Relaxed structures from a DFT study of interstitial H near the interface of SiO2 on the polar faces of GaN

They can include metastable forms and reference structures, such as a clean host or a free molecule. Learned potentials proposed many of the starting structures, and made any amorphous part.

A periodic cell (Ga158H13N150O146Si66, net moment 1 μB), relaxed in HSE06:
533
Lattice="11.0371 11.4701 0 -11.9201 11.4701 0 0.483 -0.349 25.1699" pbc="T T T"
N -9.174 8.862 0.444
N 2.304 8.861 0.446
N -3.02 7.217 0.514
N -3.462 18.689 0.51
N -6.886 11.126 0.616
N 4.593 11.127 0.616
N -2.098 4.196 0.708
N 3.224 5.744 0.722
N 0.12 6.492 0.726
N -6.068 8.023 0.698
N 5.41 8.023 0.696
N -2.54 15.665 0.702
N -5.674 16.361 0.748
N 2.783 17.213 0.72
N -0.321 17.963 0.722
N -0.769 9.575 0.833
N 5.806 16.361 0.751
N -1.21 21.048 0.83
N -1.167 1.201 0.915
N 1.009 3.479 0.858
N -3.76 10.364 0.856
N 7.719 10.366 0.854
N -10.03 11.942 0.855
N 1.448 11.941 0.855
N -1.608 12.67 0.911
N -4.727 13.406 0.904
N 6.754 13.408 0.908
N 0.569 14.948 0.854
N -7.811 14.202 0.973
N 3.668 14.201 0.973
Ga -7.406 9.36 1.225
Ga 4.072 9.36 1.225
Ga -3.466 5.445 1.268
Ga 1.881 7.074 1.271
Ga -1.224 7.747 1.26
Ga -4.281 8.558 1.331
Ga 7.196 8.56 1.326
Ga -10.449 10.1 1.321
Ga 1.029 10.1 1.322
Ga -3.908 16.915 1.262
Ga 1.441 18.544 1.266
Ga -1.665 19.219 1.253
Ga -2.503 2.445 1.443
Ga 2.763 4.006 1.441
Ga -0.356 4.751 1.369
Ga 4.998 6.213 1.375
Ga -5.164 11.595 1.394
Ga 6.315 11.596 1.394
Ga -8.202 12.364 1.362
Ga 3.276 12.364 1.361
Ga -2.946 13.912 1.435
Ga 2.321 15.476 1.44
Ga -0.797 16.22 1.361
Ga 4.556 17.683 1.376
Ga 0.563 1.714 1.504
Ga -2.024 10.9 1.497
Ga 9.454 10.901 1.498
Ga 0.121 13.184 1.503
Ga -6.043 14.668 1.529
Ga 5.436 14.667 1.531
N -1.23 7.784 3.247
N -7.389 9.327 3.224
N 4.088 9.327 3.224
N 1.459 18.527 3.246
N -1.672 19.256 3.24
N -0.335 4.733 3.324
N -3.422 5.505 3.258
N -6.495 6.265 3.315
N 4.984 6.265 3.316
N 1.896 7.056 3.253
N -4.291 8.544 3.282
N 7.183 8.549 3.275
N -10.459 10.079 3.283
N 1.019 10.079 3.283
N -8.245 12.369 3.339
N 3.233 12.37 3.338
N -0.776 16.202 3.317
N -3.865 16.976 3.25
N 0.58 1.686 3.423
N 2.764 3.987 3.373
N -2.063 10.853 3.42
N 9.415 10.854 3.421
N -5.172 11.599 3.351
N 6.307 11.601 3.352
N 0.138 13.157 3.422
N -2.973 13.912 3.385
N 8.507 13.917 3.394
N -6.055 14.671 3.442
N 5.423 14.671 3.443
N 2.321 15.457 3.372
Ga 3.214 5.78 3.95
Ga 0.118 6.531 3.905
Ga -2.974 7.269 3.937
Ga -6.067 8.058 3.924
Ga 5.41 8.059 3.923
Ga -9.132 8.824 3.931
Ga 2.345 8.825 3.932
Ga -0.739 9.548 3.947
Ga -2.549 15.716 3.95
Ga 2.772 17.25 3.948
Ga -0.321 18.003 3.893
Ga -3.419 18.743 3.923
Ga -1.181 21.018 3.947
Ga -1.193 1.178 4.026
Ga 0.997 3.483 3.998
Ga -2.107 4.25 3.964
Ga -5.165 5.007 3.981
Ga -3.845 10.323 3.972
Ga 7.633 10.324 3.971
Ga -6.938 11.087 3.963
Ga 4.54 11.088 3.963
Ga -10.012 11.855 3.967
Ga 1.466 11.855 3.967
Ga -1.635 12.648 4.024
Ga -4.733 13.379 4.01
Ga 6.746 13.38 4.012
Ga -7.839 14.159 4.004
Ga 3.638 14.159 4.004
Ga 0.554 14.954 3.998
Ga -5.605 16.477 3.981
N 0.995 3.466 5.929
N -2.11 4.25 5.914
N -5.175 5.007 5.927
N 3.227 5.767 5.895
N 0.125 6.526 5.877
N -2.975 7.28 5.9
N -6.055 8.054 5.896
N 5.419 8.055 5.895
N -9.128 8.834 5.893
N 2.347 8.832 5.893
N -0.733 9.559 5.899
N -3.846 10.325 5.926
N 7.632 10.331 5.926
N -6.936 11.093 5.926
N 4.542 11.094 5.926
N -10.028 11.854 5.92
N 1.45 11.855 5.919
N -4.751 13.387 5.945
N 6.73 13.391 5.946
N 0.551 14.938 5.929
N -2.557 15.697 5.892
N -5.615 16.478 5.928
N 2.788 17.237 5.894
N -0.3 18.001 5.858
N -3.433 18.767 5.877
N -1.176 21.028 5.901
N -1.635 12.633 5.97
N 9.843 12.637 5.971
N -7.845 14.168 5.953
N 3.632 14.168 5.953
Ga -0.333 4.735 6.528
Ga 1.904 7.041 6.502
Ga -1.21 7.793 6.534
Ga -2.066 10.82 6.542
Ga 9.413 10.821 6.543
Ga -2.985 13.918 6.532
Ga 8.496 13.927 6.535
Ga -0.781 16.21 6.523
Ga 1.467 18.513 6.499
Ga -1.655 19.257 6.529
Ga 0.593 1.676 6.564
Ga 2.748 3.999 6.554
Ga -3.427 5.513 6.59
Ga 4.983 6.275 6.57
Ga -4.293 8.549 6.567
Ga 7.18 8.556 6.564
Ga -7.368 9.314 6.571
Ga 4.107 9.315 6.571
Ga 1.012 10.084 6.571
Ga -5.168 11.6 6.565
Ga 6.311 11.604 6.565
Ga -8.271 12.367 6.553
Ga 3.206 12.367 6.553
Ga 0.15 13.147 6.564
Ga -6.063 14.692 6.553
Ga 5.414 14.692 6.553
Ga 2.305 15.469 6.554
Ga -3.86 16.986 6.583
Ga 4.542 17.745 6.569
Ga 0.571 21.553 6.572
H -2.11 17.487 7.468
N 1.924 7.045 8.43
N 1.486 18.516 8.429
N 0.605 1.669 8.52
N 2.715 4.01 8.494
N -0.341 4.715 8.471
N 4.982 6.272 8.533
N -1.219 7.798 8.488
N -4.283 8.556 8.531
N 7.195 8.557 8.531
N -7.353 9.314 8.547
N 4.125 9.314 8.546
N 1.013 10.089 8.547
N -2.046 10.809 8.492
N 9.432 10.814 8.493
N -5.158 11.608 8.521
N 6.321 11.608 8.521
N -8.279 12.371 8.504
N 3.2 12.37 8.504
N 0.166 13.133 8.521
N -3.001 13.923 8.461
N 8.477 13.926 8.462
N -6.081 14.697 8.501
N 5.402 14.699 8.5
N 2.278 15.479 8.495
N -0.768 16.172 8.488
N 4.546 17.742 8.532
N -1.655 19.287 8.507
N 0.575 21.565 8.548
N -3.449 5.51 8.553
N -3.908 16.974 8.572
Ga 0.155 6.52 8.996
Ga -1.653 12.641 9.008
Ga 9.824 12.646 9.008
Ga -0.278 17.992 9.005
Ga -2.109 4.222 9.124
Ga 2.33 8.794 9.136
Ga -6.934 11.132 9.119
Ga 4.545 11.132 9.118
Ga -4.759 13.418 9.125
Ga 6.721 13.418 9.124
Ga -7.874 14.197 9.057
Ga 3.61 14.197 9.057
Ga -2.552 15.684 9.133
Ga 1.889 20.266 9.137
Ga 0.973 3.46 9.181
Ga 3.208 5.773 9.173
Ga -2.97 7.283 9.193
Ga -6.019 8.024 9.2
Ga 5.459 8.024 9.2
Ga -0.733 9.542 9.202
Ga -3.807 10.34 9.16
Ga 7.672 10.341 9.161
Ga -10.013 11.867 9.222
Ga 1.465 11.861 9.223
Ga 0.545 14.917 9.192
Ga -5.674 16.45 9.246
Ga 5.821 16.455 9.236
Ga 2.772 17.242 9.172
Ga -3.416 18.758 9.204
Ga -1.17 21.031 9.213
N 0.218 6.52 10.861
N -1.688 12.653 10.884
N 9.79 12.655 10.884
N -7.936 14.228 10.941
N 3.544 14.228 10.94
N -0.221 17.99 10.868
N -2.126 4.207 11.061
N 3.223 5.765 11.096
N 2.371 8.8 11.084
N -3.739 10.368 11.107
N 7.74 10.368 11.109
N -6.947 11.15 11.101
N 4.532 11.149 11.101
N -4.798 13.426 11.073
N 6.681 13.426 11.072
N -2.566 15.674 11.068
N 2.783 17.236 11.095
N 1.929 20.271 11.085
N 0.893 3.43 11.202
N -2.972 7.271 11.171
N -5.996 8.051 11.219
N 5.482 8.051 11.22
N -0.689 9.485 11.242
N 0.455 14.895 11.212
N 5.772 16.425 11.249
N -3.414 18.741 11.178
N -9.993 11.877 11.279
N 1.487 11.874 11.279
N -5.711 16.424 11.257
N -1.13 20.96 11.25
Ga -7.352 9.34 11.46
Ga 4.126 9.34 11.46
Ga -0.379 4.843 11.597
Ga -0.818 16.311 11.601
Ga 0.432 1.574 11.691
Ga -1.134 7.596 11.66
Ga -1.942 10.907 11.665
Ga 9.536 10.911 11.672
Ga -5.123 11.629 11.689
Ga 6.355 11.63 11.689
Ga -8.176 12.517 11.726
Ga 3.303 12.517 11.725
Ga -0.009 13.039 11.696
Ga -3.001 13.882 11.655
Ga 8.478 13.886 11.653
Ga -6.205 14.586 11.72
Ga 5.275 14.588 11.716
Ga -1.574 19.067 11.663
Ga 2.712 3.998 11.781
Ga -3.462 5.449 11.764
Ga 1.89 7 11.774
Ga 2.275 15.468 11.784
Ga -3.905 16.918 11.767
Ga 1.452 18.471 11.777
Ga -4.211 8.621 11.877
Ga 7.266 8.623 11.881
Ga 1.095 10.032 11.915
Ga 0.654 21.505 11.919
Ga 4.907 6.268 11.957
Ga 4.469 17.738 11.954
O -0.855 6.042 13.05
O -1.296 17.51 13.052
O -0.959 11.804 13.17
O 10.517 11.808 13.172
O -7.047 13.525 13.202
O 4.433 13.526 13.2
H 2.721 3.93 13.31
H 1.669 6.94 13.288
H 2.291 15.406 13.313
H 1.232 18.41 13.291
O -5.272 11.321 13.431
O 6.204 11.321 13.431
O -2.97 13.466 13.418
O 8.507 13.47 13.416
O -3.294 5.306 13.553
O -3.736 16.774 13.556
O -4.081 8.954 13.667
O 7.396 8.956 13.67
O -9.995 9.769 13.661
O 1.481 9.767 13.659
O 4.781 6.388 13.782
O 4.341 17.853 13.779
Si -1.877 5.579 14.24
Si -2.091 12.402 14.239
Si 9.384 12.407 14.239
Si -2.318 17.046 14.241
Si -4.404 10.371 14.388
Si 7.072 10.374 14.39
O -2.976 11.127 14.727
O 8.499 11.132 14.727
Si -6.972 13.892 14.807
Si 4.507 13.893 14.805
O 3.143 8.065 14.931
O -5.869 15.099 14.884
O 5.611 15.098 14.884
O 2.708 19.536 14.926
O -1.338 4.254 14.966
Si -9.096 9.486 14.952
Si 2.379 9.487 14.951
O -7.93 10.624 14.975
O 3.547 10.622 14.974
O -1.78 15.72 14.965
Si 3.921 6.663 15.12
Si 3.483 18.133 15.117
O 2.812 5.474 15.311
O -1.865 6.823 15.275
O -8.42 14.378 15.329
O 3.059 14.38 15.326
O 2.371 16.946 15.312
O -2.306 18.29 15.276
O -0.897 1.683 15.454
O -1.334 13.15 15.453
O 0.974 3.499 15.685
O -5.367 10.252 15.698
O 6.109 10.254 15.7
O -6.506 12.664 15.734
O 4.97 12.664 15.732
O 0.534 14.969 15.684
Si -0.591 3.204 15.932
Si 2.485 4.018 15.927
Si -1.032 14.671 15.932
Si 2.044 15.489 15.927
O -4.109 5.824 16.036
Si -6.737 11.075 15.978
Si 4.738 11.076 15.978
O -4.553 17.296 16.036
Si -5.148 15.771 16.172
Si 6.332 15.77 16.172
O 1.516 9.567 16.3
O 1.079 21.033 16.302
Si -2.963 6.929 16.442
Si -3.406 18.399 16.442
O -6.695 6.762 16.53
O 4.781 6.762 16.533
O -3.297 8.503 16.672
O 8.183 8.504 16.669
O -4.022 14.754 16.71
O 7.457 14.753 16.71
O -0.99 9.854 16.861
O -1.429 21.323 16.859
O -6.297 15.899 17.309
O 5.182 15.899 17.309
O -1.135 3.338 17.469
O 2.618 4.115 17.51
Si -2.466 9.634 17.497
Si 0.482 9.58 17.511
Si 9.016 9.634 17.495
O -7.222 10.798 17.493
O 4.251 10.8 17.493
O -1.576 14.805 17.468
O 2.178 15.583 17.51
Si 0.043 21.049 17.51
O -3.376 10.956 17.69
O 8.107 10.957 17.688
Si 5.268 5.921 17.853
O -2.366 6.449 17.865
Si 4.828 17.392 17.852
O -2.809 17.92 17.865
Si -2.661 3.19 18.049
Si -3.103 14.66 18.048
O 0.525 8.156 18.302
O 0.085 19.626 18.303
O -10.583 10.784 18.529
O 0.894 10.784 18.531
O -4.878 6.415 18.684
O 6.6 6.414 18.686
O -3.349 13.277 18.824
O 8.131 13.276 18.825
Si 2.745 4.856 18.919
O 4.061 5.808 18.916
Si 2.306 16.326 18.917
O 3.62 17.279 18.913
O -2.103 9.19 19.017
O 9.377 9.189 19.015
Si -7.036 11.278 19.026
Si 4.443 11.278 19.026
Si -3.909 11.775 18.998
Si 7.57 11.775 18.996
O -3.123 4.348 19.094
Si -3.346 5.955 19.06
O -3.563 15.818 19.094
Si -3.788 17.425 19.06
O 1.458 5.791 19.211
O -5.496 11.731 19.165
O 5.983 11.729 19.16
O 1.017 17.26 19.209
O -7.925 12.612 19.279
O 3.556 12.612 19.285
Si 0.988 7.29 19.594
Si 0.548 18.758 19.594
O 2.905 3.64 19.948
O 2.467 15.111 19.948
O -7.452 10.033 20.004
O 4.029 10.032 20.004
Si -10.726 11.319 20.058
Si 0.753 11.32 20.059
O 2.264 8.035 20.241
O 1.825 19.503 20.241
O 1.651 1.385 20.279
O -3.321 11.077 20.342
O 8.157 11.075 20.34
O 1.208 12.858 20.276
Si -8.791 13.554 20.282
Si 2.687 13.555 20.284
O -2.879 6.612 20.45
Si -2.044 10.098 20.363
Si 9.435 10.097 20.361
O -3.32 18.082 20.45
O -0.779 11.089 20.492
O 10.699 11.09 20.488
O -0.252 7.13 20.647
O -0.692 18.598 20.647
Si -8.608 9.361 20.936
Si 2.871 9.363 20.937
O -9.796 10.449 21.044
O 1.686 10.454 21.045
Si -1.714 7.357 21.292
Si -2.154 18.827 21.291
O -2.004 8.942 21.475
O -2.442 20.412 21.473
O -7.959 13.653 21.66
O 3.513 13.653 21.665
O -6.569 11.514 22.352
O 4.912 11.516 22.351
O -8.234 8.922 22.461
O 3.244 8.922 22.462
O -1.831 6.757 22.817
Si -7.091 12.952 22.807
Si 4.387 12.952 22.808
O -2.272 18.228 22.817
O -5.751 8.965 23.425
O 5.726 8.966 23.425
O 4.933 4.499 23.502
O 1.136 7.648 23.525
O 4.493 15.97 23.5
O -0.86 16.078 23.548
O 0.695 19.12 23.523
O -1.685 2.242 23.624
O -3.111 4.42 23.647
O -0.418 4.608 23.553
O 2.337 5.045 23.57
O -5.885 13.723 23.573
O -2.124 13.711 23.62
O 5.592 13.724 23.575
O -3.554 15.887 23.642
O 1.897 16.517 23.567
O 1.122 1.183 23.747
O -4.504 6.571 23.664
O 6.974 6.574 23.661
O 0.682 12.65 23.744
O 4.274 6.924 23.817
O -3.161 8.641 23.84
O 8.317 8.645 23.836
Si 2.305 8.699 23.785
Ga -5.875 10.705 23.792
O -1.571 10.655 23.843
Ga 5.604 10.706 23.792
O 9.908 10.658 23.843
O -4.131 11.226 23.825
O 7.347 11.229 23.824
O 3.833 18.394 23.818
Si 1.863 20.171 23.784
Ga 0.775 5.9 23.936
Si -2.951 7.056 23.944
O -9.81 10.204 23.878
O 1.667 10.201 23.88
Ga 0.334 17.371 23.931
Si -3.393 18.531 23.941
O -8.224 12.519 23.953
O 3.258 12.513 23.956
Si -2.124 15.247 24.049
Ga -5.314 15.481 23.966
Ga 6.165 15.482 23.968
Ga -0.622 0.898 24.11
Si -1.682 3.778 24.055
Si 3.784 5.392 24.096
Si -5.74 7.565 24.099
Si 5.737 7.566 24.098
Ga -1.063 12.366 24.106
Si 3.344 16.863 24.095
Si -3.034 10.172 24.259
Si 8.445 10.175 24.258
Si 1.878 11.75 24.267
Si -9.601 11.752 24.267
H 1.502 3.075 25.006
H -0.342 9.347 24.988
H 1.064 14.542 25.003
H -0.783 20.823 24.986
H -4.276 13.021 25.05
H 7.209 13.023 25.054
H -7.249 13.868 25.129
H 4.231 13.867 25.129
